Relaxed point defects in CoGa3Nb6 (Amm2)

Each is one defect in a periodic cell, named by the atoms that it adds and removes. Nearby atoms may have rearranged, and its site needn't be the most stable one. Unless it was free, the lattice is the bulk crystal's, which may come from another functional.

One Nb vacancy (Co6Ga18Nb35, net moment 0.2 μB), relaxed in r2SCAN:
59
Lattice="0 9.713 0 -10.4223 -4.8565 4.8863 -20.8447 0 19.545" pbc="T T T"
Nb -3.499 2.409 2.434
Nb -3.485 7.293 2.413
Nb -5.197 -0.029 3.05
Ga -6.953 4.844 3.692
Ga -10.423 -1.245 4.949
Ga -6.964 -1.235 4.875
Ga -6.948 1.205 4.859
Nb -8.666 3.196 4.992
Nb -8.694 6.48 4.972
Co -7.031 4.957 6.128
Nb -12.172 0.024 6.621
Nb -8.673 0.024 6.621
Nb -10.423 2.443 7.3
Co -10.423 7.214 7.289
Nb -12.108 4.87 7.876
Nb -8.738 4.87 7.876
Ga -10.423 -0.101 8.548
Ga -13.911 -0.026 8.581
Nb -12.145 1.649 9.74
Ga -13.867 3.641 9.747
Ga -10.423 3.663 9.739
Ga -13.865 6.074 9.746
Ga -10.423 6.131 9.704
Nb -15.637 -1.672 9.848
Nb -15.633 1.646 9.785
Nb -12.174 8.086 9.894
Co -13.881 0.137 11.026
Nb -15.625 4.853 11.494
Nb -17.361 -2.42 12.186
Nb -17.347 2.409 12.207
Nb -13.869 2.408 12.208
Nb -13.871 7.308 12.2
Nb -15.649 -0.029 12.823
Ga -17.357 4.831 13.468
Nb -19.123 -3.208 14.626
Ga -17.401 -1.216 14.633
Ga -17.403 1.218 14.633
Nb -19.094 3.23 14.781
Co -20.845 5.005 15.876
Co -17.387 4.993 15.912
Nb -22.558 0.018 16.387
Nb -19.132 0.018 16.387
Nb -20.845 -2.441 17.087
Nb -20.845 2.426 17.12
Nb -22.564 4.816 17.723
Nb -19.126 4.816 17.723
Ga -24.315 -0.013 18.351
Ga -20.845 -0.031 18.425
Ga -24.304 3.621 19.533
Ga -24.32 6.062 19.518
Ga -20.845 6.075 19.524
Nb -26.054 -1.672 19.621
Nb -26.057 1.646 19.557
Nb -22.574 1.624 19.631
Nb -22.602 8.053 19.651
Co -24.237 0.1 20.787
Nb -26.066 4.853 21.267
Nb -27.819 -2.405 21.973
Nb -27.822 2.408 21.98

One Co vacancy (Co5Ga18Nb36, net moment 1.7 μB), relaxed in r2SCAN:
59
Lattice="0 9.713 0 -10.4223 -4.8565 4.8863 -20.8447 0 19.545" pbc="T T T"
Nb -3.475 2.398 2.425
Nb -3.475 7.315 2.425
Nb -5.199 0 3.055
Ga -6.946 4.857 3.684
Ga -6.946 -1.218 4.873
Ga -6.946 1.218 4.873
Nb -8.662 3.202 4.953
Nb -8.662 6.511 4.953
Co -7.009 4.857 6.12
Nb -12.157 0 6.625
Nb -8.687 0 6.625
Nb -10.422 2.465 7.295
Nb -10.422 7.248 7.295
Nb -12.143 4.857 7.914
Nb -8.702 4.857 7.914
Ga -13.897 0 8.579
Ga -10.422 0 8.577
Ga -10.422 3.636 9.743
Ga -10.422 6.077 9.743
Nb -15.63 -1.657 9.804
Nb -12.154 1.65 9.807
Nb -15.63 1.657 9.804
Ga -13.879 3.639 9.762
Ga -13.879 6.074 9.762
Nb -12.154 8.063 9.807
Co -13.896 0 11.035
Nb -15.632 4.857 11.502
Nb -17.37 -2.398 12.198
Nb -17.37 2.398 12.198
Nb -13.882 2.401 12.208
Nb -13.882 7.312 12.208
Nb -15.646 0 12.827
Ga -17.37 4.857 13.466
Ga -17.388 -1.218 14.648
Ga -17.388 1.218 14.648
Nb -19.113 -3.207 14.693
Nb -19.113 3.207 14.693
Co -20.845 4.857 15.912
Co -17.371 4.857 15.921
Nb -22.562 0 16.389
Nb -19.127 0 16.389
Nb -20.845 -2.436 17.093
Nb -20.845 2.436 17.093
Nb -22.573 4.857 17.719
Nb -19.116 4.857 17.719
Ga -24.321 0 18.343
Ga -20.845 0 18.432
Ga -24.321 3.638 19.531
Ga -20.845 3.627 19.534
Ga -24.321 6.075 19.531
Ga -20.845 6.086 19.534
Nb -26.059 -1.657 19.576
Nb -26.059 1.657 19.576
Nb -22.605 1.654 19.612
Nb -22.605 8.059 19.612
Co -24.258 0 20.779
Nb -26.058 4.857 21.275
Nb -27.808 -2.401 21.98
Nb -27.808 2.401 21.98

One Ga vacancy (Co6Ga17Nb36, net moment 0.4 μB), relaxed in r2SCAN:
59
Lattice="0 9.713 0 -10.4223 -4.8565 4.8863 -20.8447 0 19.545" pbc="T T T"
Nb -3.482 2.418 2.437
Nb -3.47 7.328 2.44
Nb -5.239 0.032 3.032
Ga -6.943 4.902 3.708
Ga -6.932 -1.217 4.867
Ga -10.422 1.24 4.89
Ga -6.943 1.235 4.883
Nb -8.685 3.224 4.881
Nb -8.681 6.534 4.986
Co -6.95 4.725 6.139
Co -10.422 4.775 6.192
Nb -12.16 -0.008 6.604
Nb -8.684 -0.008 6.604
Nb -10.422 2.483 7.335
Nb -10.422 7.265 7.354
Nb -12.194 4.868 7.925
Nb -8.651 4.868 7.925
Ga -13.874 0.051 8.586
Ga -10.422 0.056 8.566
Nb -12.133 8.03 9.716
Nb -15.621 -1.63 9.774
Ga -13.91 3.645 9.758
Ga -10.422 3.824 9.75
Ga -13.897 6.076 9.767
Nb -15.624 1.645 9.9
Nb -12.128 1.707 9.872
Co -13.769 -0.164 10.997
Nb -15.64 4.863 11.52
Nb -17.374 -2.385 12.212
Nb -17.363 2.418 12.209
Nb -13.877 2.434 12.201
Nb -13.898 7.312 12.201
Nb -15.606 0.032 12.805
Ga -17.393 4.907 13.472
Ga -17.357 -1.211 14.644
Nb -19.134 3.174 14.602
Ga -17.37 1.219 14.653
Nb -15.646 3.227 14.66
Nb -19.139 -3.15 14.758
Co -20.845 4.644 15.88
Co -17.498 4.693 15.883
Nb -22.59 0.028 16.407
Nb -19.1 0.028 16.407
Nb -20.845 -2.421 17.064
Nb -20.845 2.434 17.069
Nb -22.567 4.899 17.751
Nb -19.122 4.899 17.751
Ga -24.324 0.045 18.367
Ga -20.845 0.041 18.377
Ga -24.335 3.64 19.526
Ga -20.845 3.634 19.532
Ga -24.325 6.092 19.542
Nb -22.582 8.08 19.54
Nb -22.586 1.678 19.645
Nb -26.065 1.645 19.672
Co -24.317 -0.131 20.798
Nb -26.05 4.863 21.292
Nb -27.791 -2.401 21.973
Nb -27.812 2.434 21.974
